Relaxed structures from a DFT study of the reaction BH2* → BH* + H* (decomposition of an adsorbed fragment; the group's H moves to a surface Si atom that is three or more bonds from its site, and its B atom bonds to a surface Si atom that is two bonds from its site) at the two atoms of one dimer (Si-BH2 and Si-H) on otherwise clean Si(001)-2×1, strained by −1.5% in its plane

They can include metastable forms and reference structures, such as a clean host or a free molecule. Learned potentials proposed many of the starting structures, and made any amorphous part.

A slab (BH35Si112), relaxed in r2SCAN+rVV10 with the first 64 atoms held:
148
Lattice="15.1441 0 0 0 15.1441 0 0 0 25" pbc="T T F"
H 1.893 0.771 6
H 5.679 0.771 6
H 9.465 0.771 6
H 13.251 0.771 6
H 1.893 3.015 6
H 5.679 3.015 6
H 9.465 3.015 6
H 13.251 3.015 6
H 1.893 4.557 6
H 5.679 4.557 6
H 9.465 4.557 6
H 13.251 4.557 6
H 1.893 6.801 6
H 5.679 6.801 6
H 9.465 6.801 6
H 13.251 6.801 6
H 1.893 8.343 6
H 5.679 8.343 6
H 9.465 8.343 6
H 13.251 8.343 6
H 1.893 10.587 6
H 5.679 10.587 6
H 9.465 10.587 6
H 13.251 10.587 6
H 1.893 12.129 6
H 5.679 12.129 6
H 9.465 12.129 6
H 13.251 12.129 6
H 1.893 14.373 6
H 5.679 14.373 6
H 9.465 14.373 6
H 13.251 14.373 6
Si 1.893 1.893 6.98
Si 5.679 1.893 6.98
Si 9.465 1.893 6.98
Si 13.251 1.893 6.98
Si 1.893 5.679 6.98
Si 5.679 5.679 6.98
Si 9.465 5.679 6.98
Si 13.251 5.679 6.98
Si 1.893 9.465 6.98
Si 5.679 9.465 6.98
Si 9.465 9.465 6.98
Si 13.251 9.465 6.98
Si 1.893 13.251 6.98
Si 5.679 13.251 6.98
Si 9.465 13.251 6.98
Si 13.251 13.251 6.98
Si 0 1.893 8.354
Si 3.786 1.893 8.354
Si 7.572 1.893 8.354
Si 11.358 1.893 8.354
Si 0 5.679 8.354
Si 3.786 5.679 8.354
Si 7.572 5.679 8.354
Si 11.358 5.679 8.354
Si 0 9.465 8.354
Si 3.786 9.465 8.354
Si 7.572 9.465 8.354
Si 11.358 9.465 8.354
Si 0 13.251 8.354
Si 3.786 13.251 8.354
Si 7.572 13.251 8.354
Si 11.358 13.251 8.354
Si 15.082 0.002 9.723
Si 3.852 3.789 9.733
Si 7.556 3.788 9.735
Si 11.396 3.794 9.746
Si 15.116 3.786 9.73
Si 3.794 7.564 9.711
Si 7.523 7.572 9.722
Si 11.39 7.563 9.716
Si 15.09 7.568 9.719
Si 3.834 11.368 9.708
Si 7.555 11.359 9.718
Si 11.423 11.364 9.717
Si 15.132 11.361 9.72
Si 3.816 15.141 9.738
Si 7.517 15.141 9.739
Si 11.357 15.138 9.741
Si 1.867 0.002 11
Si 1.915 3.785 11
Si 1.869 7.57 11.002
Si 9.46 7.551 10.992
Si 1.921 11.362 11.001
Si 9.496 11.365 10.988
Si 9.468 3.806 11.054
Si 9.427 15.113 11.056
Si 13.221 0.01 11.188
Si 5.715 3.791 11.21
Si 13.267 3.791 11.204
Si 5.642 7.549 11.155
Si 13.24 7.558 11.18
Si 5.686 11.39 11.153
Si 13.285 11.366 11.178
Si 5.666 15.133 11.221
Si 1.889 1.894 12.347
Si 1.887 5.677 12.347
Si 1.921 9.466 12.343
Si 9.579 9.458 12.28
Si 1.888 13.254 12.347
Si 9.454 1.887 12.372
Si 9.452 5.711 12.411
Si 9.401 13.201 12.404
Si 5.625 9.47 12.493
Si 5.681 1.895 12.63
Si 13.239 1.894 12.623
Si 5.678 5.698 12.631
Si 13.236 5.681 12.629
Si 13.313 9.463 12.569
Si 13.262 13.259 12.596
Si 5.693 13.23 12.651
Si 7.681 9.477 13.567
Si 11.332 9.461 13.812
Si 0.092 1.786 13.89
Si 7.667 1.796 13.918
Si 3.683 2.007 13.892
Si 11.25 2.008 13.914
Si 3.682 5.564 13.887
Si 11.238 5.632 13.912
Si 0.092 5.798 13.891
Si 0.127 9.353 13.877
Si 3.717 9.582 13.887
Si 3.684 13.137 13.889
Si 11.265 13.21 13.855
Si 0.094 13.37 13.893
Si 7.635 5.84 13.979
Si 7.659 13.203 14.002
Si 2.793 -0.001 14.631
Si 0.984 3.792 14.63
Si 2.812 7.578 14.622
Si 0.996 11.364 14.622
Si 10.325 0.022 14.661
Si 8.569 3.813 14.687
Si 10.74 7.6 15.079
Si 8.301 11.194 15.148
Si 10.679 11.306 15.082
Si 8.363 7.778 15.17
Si 0.578 0.006 15.389
Si 3.199 3.788 15.392
Si 10.786 3.813 15.37
Si 0.598 7.58 15.385
Si 3.211 11.359 15.387
Si 8.124 15.112 15.375
B 7.454 9.469 15.687
H 6.265 9.452 15.84
H 11.296 7.652 16.462
H 11.269 11.302 16.452

A slab (BH35Si112), relaxed in r2SCAN+rVV10 with the first 64 atoms held:
148
Lattice="15.1441 0 0 0 15.1441 0 0 0 25" pbc="T T F"
H 1.893 0.771 6
H 5.679 0.771 6
H 9.465 0.771 6
H 13.251 0.771 6
H 1.893 3.015 6
H 5.679 3.015 6
H 9.465 3.015 6
H 13.251 3.015 6
H 1.893 4.557 6
H 5.679 4.557 6
H 9.465 4.557 6
H 13.251 4.557 6
H 1.893 6.801 6
H 5.679 6.801 6
H 9.465 6.801 6
H 13.251 6.801 6
H 1.893 8.343 6
H 5.679 8.343 6
H 9.465 8.343 6
H 13.251 8.343 6
H 1.893 10.587 6
H 5.679 10.587 6
H 9.465 10.587 6
H 13.251 10.587 6
H 1.893 12.129 6
H 5.679 12.129 6
H 9.465 12.129 6
H 13.251 12.129 6
H 1.893 14.373 6
H 5.679 14.373 6
H 9.465 14.373 6
H 13.251 14.373 6
Si 1.893 1.893 6.98
Si 5.679 1.893 6.98
Si 9.465 1.893 6.98
Si 13.251 1.893 6.98
Si 1.893 5.679 6.98
Si 5.679 5.679 6.98
Si 9.465 5.679 6.98
Si 13.251 5.679 6.98
Si 1.893 9.465 6.98
Si 5.679 9.465 6.98
Si 9.465 9.465 6.98
Si 13.251 9.465 6.98
Si 1.893 13.251 6.98
Si 5.679 13.251 6.98
Si 9.465 13.251 6.98
Si 13.251 13.251 6.98
Si 0 1.893 8.354
Si 3.786 1.893 8.354
Si 7.572 1.893 8.354
Si 11.358 1.893 8.354
Si 0 5.679 8.354
Si 3.786 5.679 8.354
Si 7.572 5.679 8.354
Si 11.358 5.679 8.354
Si 0 9.465 8.354
Si 3.786 9.465 8.354
Si 7.572 9.465 8.354
Si 11.358 9.465 8.354
Si 0 13.251 8.354
Si 3.786 13.251 8.354
Si 7.572 13.251 8.354
Si 11.358 13.251 8.354
Si 3.801 0 9.727
Si 15.078 0.003 9.721
Si 3.837 3.785 9.723
Si 7.551 3.786 9.73
Si 11.396 3.791 9.741
Si 15.111 3.785 9.727
Si 3.81 7.573 9.725
Si 7.526 7.575 9.727
Si 11.4 7.562 9.712
Si 15.091 7.572 9.725
Si 3.85 11.358 9.721
Si 7.556 11.356 9.724
Si 11.431 11.366 9.714
Si 15.132 11.357 9.728
Si 7.511 15.142 9.733
Si 11.355 15.14 9.737
Si 1.859 0.002 11
Si 1.907 3.785 10.999
Si 9.467 3.802 11.041
Si 1.875 7.575 11.004
Si 9.472 7.553 10.981
Si 1.927 11.357 11.004
Si 9.506 11.368 10.98
Si 9.422 15.119 11.043
Si 5.647 0 11.196
Si 13.218 0.012 11.184
Si 5.696 3.778 11.185
Si 13.264 3.788 11.2
Si 5.66 7.58 11.189
Si 13.237 7.566 11.193
Si 5.704 11.356 11.188
Si 13.282 11.357 11.19
Si 1.88 1.894 12.347
Si 1.876 5.678 12.343
Si 9.611 9.459 12.26
Si 1.881 13.253 12.345
Si 9.446 1.889 12.368
Si 9.457 5.707 12.388
Si 1.928 9.466 12.355
Si 9.4 13.21 12.386
Si 5.666 1.894 12.618
Si 13.232 1.894 12.623
Si 5.639 5.678 12.588
Si 13.232 5.677 12.62
Si 5.699 9.467 12.618
Si 13.278 9.463 12.608
Si 5.657 13.247 12.609
Si 13.26 13.263 12.588
Si 7.816 9.471 13.672
Si 11.265 13.229 13.843
Si 0.084 1.781 13.892
Si 7.648 1.786 13.907
Si 3.675 2.012 13.89
Si 11.242 2.011 13.916
Si 3.667 5.566 13.882
Si 11.238 5.617 13.9
Si 0.084 5.792 13.887
Si 7.595 5.78 13.893
Si 0.121 9.349 13.883
Si 11.293 9.466 13.877
Si 3.719 9.586 13.918
Si 3.673 13.144 13.885
Si 7.613 13.262 13.924
Si 0.089 13.366 13.89
Si 2.785 0.006 14.629
Si 10.306 0.03 14.644
Si 0.978 3.788 14.628
Si 2.804 7.58 14.633
Si 0.99 11.361 14.628
Si 8.557 3.793 14.661
Si 10.7 7.543 15.097
Si 8.23 11.324 15.146
Si 10.628 11.372 15.099
Si 8.305 7.635 15.183
Si 0.571 0.002 15.39
Si 3.193 3.791 15.392
Si 10.77 3.814 15.373
Si 0.588 7.571 15.387
Si 3.202 11.374 15.397
Si 8.098 15.109 15.366
B 7.985 9.477 15.804
H 9.125 9.463 16.2
H 11.242 7.587 16.487
H 11.198 11.367 16.478
